Relaxed structures: bilayer LiAlP2S6

The layers stand free in vacuum.

One layer alone (1 Al, 1 Li, 2 P and 6 S atoms), relaxed in r2SCAN+rVV10:
10
Lattice="6.1701 -0.0123 0 -2.4532 5.6592 0 0 0 25.92" pbc="T T F"
S 3.565 5.498 14.419
S 3.373 1.944 14.478
S 0.574 3.749 14.622
P 4.869 1.064 15.543
Li 1.98 0.166 15.903
Al 2.673 3.755 15.907
P -0.155 2.818 16.27
S 4.301 0.026 17.191
S -1.556 3.843 17.335
S 1.425 2.246 17.394
